Relaxed point defects in LiCrSiO4 (Cmcm)

Each is one defect in a periodic cell, named by the atoms that it adds and removes. Nearby atoms may have rearranged, and its site needn't be the most stable one. Unless it was free, the lattice is the bulk crystal's, which may come from another functional.

One O vacancy (Cr16Li16O63Si16), relaxed in r2SCAN+U:
111
Lattice="8.0352 -4.0947 -6.0312 -16.0705 8.1895 0 5.3565 8.1887 6.0312" pbc="T T T"
Cr 8.035 -4.026 -5.988
Li 5.342 -2.713 -4.511
Si 2.682 -1.256 -4.53
O 1.379 -0.2 -4.527
O 3.99 -0.207 -4.53
Li -2.68 1.381 -4.523
Si -5.355 2.839 -4.526
O -6.653 3.902 -4.512
O -4.05 3.894 -4.527
O -8.037 6.01 -3.263
O 0.002 1.949 -3.215
O 5.364 1.928 -3.222
O -2.677 6.034 -3.213
Cr 0.002 0.011 -3.017
Cr 5.371 -0.011 -3.034
Cr -8.036 4.094 -3.016
Cr -2.678 4.099 -3.021
O -2.684 2.165 -2.828
O 2.689 2.165 -2.828
O -10.716 6.251 -2.821
O -5.355 6.253 -2.82
Li -8.034 6.803 -1.555
O 3.976 0.207 -1.511
O 1.349 0.25 -1.494
Si 2.68 1.264 -1.512
Si 8.034 1.254 -1.518
Li 0.006 2.705 -1.513
Li 5.376 2.713 -1.525
O -6.663 4.303 -1.506
O -4.052 4.294 -1.512
O -1.298 4.289 -1.512
O 1.301 4.291 -1.513
O 4.056 4.294 -1.512
O 6.668 4.298 -1.512
Si 5.359 5.35 -1.509
Si -5.353 5.352 -1.504
Si 0.001 5.354 -1.506
Li -2.689 6.825 -1.518
O -9.343 8.391 -1.516
O -6.733 8.391 -1.515
O -3.987 8.406 -1.511
O -1.378 8.403 -1.507
Si -2.683 9.464 -1.499
O -2.614 2.154 -0.184
O 2.613 2.155 -0.185
O 0.002 6.248 -0.183
O -10.718 6.254 -0.186
O -5.351 6.254 -0.186
O 5.367 6.252 -0.191
O -8.045 10.346 -0.199
O -2.681 10.373 -0.188
Cr -8.034 4.099 -0.002
Cr -2.669 4.096 -0.001
Cr 2.672 4.095 0
Cr 8.037 4.093 -0.005
Cr -10.716 8.191 -0.008
Cr -5.356 8.193 -0.007
Cr -0.002 8.189 -0.001
O 5.333 1.941 0.177
O -8.036 6.039 0.174
O -2.674 6.035 0.176
O 2.682 6.033 0.182
O 8.059 6.032 0.182
O -5.361 10.132 0.186
O -0.004 10.129 0.187
Si -0.001 2.715 1.358
O -1.304 3.847 1.472
O 1.303 3.844 1.468
O 4.047 3.891 1.502
O 6.659 3.892 1.5
Li 0 5.407 1.505
Li -5.344 5.476 1.508
Li 5.349 5.479 1.512
Si -8.034 6.94 1.493
Si -2.674 6.932 1.497
Si 2.676 6.933 1.501
O -9.341 7.993 1.498
O -6.729 7.992 1.5
O -3.98 7.987 1.502
O -1.372 7.99 1.504
O 1.375 7.991 1.502
O 3.983 7.988 1.508
Li -13.38 9.572 1.521
Li -8.032 9.575 1.505
Li -2.675 9.576 1.5
Si -10.718 11.029 1.499
Si -5.361 11.03 1.506
O -6.669 12.08 1.507
O -4.063 12.093 1.518
O 2.672 6.03 2.818
O 8.031 6.035 2.822
O -5.359 10.129 2.824
O 0.002 10.124 2.822
Cr 2.664 4.089 3.001
Cr -5.352 8.193 3.01
Cr 0.003 8.185 3.008
Cr -8.041 12.287 3.016
O 0 6.247 3.192
O 5.355 6.266 3.209
O -2.678 10.344 3.204
O -8.038 10.351 3.208
Li 2.702 6.809 4.52
O 1.386 8.393 4.523
O 4.011 8.439 4.536
Si 2.681 9.454 4.52
Li -5.353 10.908 4.519
Li -0.019 10.908 4.515
O -6.665 12.487 4.523
O -4.053 12.49 4.527
Si -5.361 13.541 4.528
Li -8.055 15.004 4.523
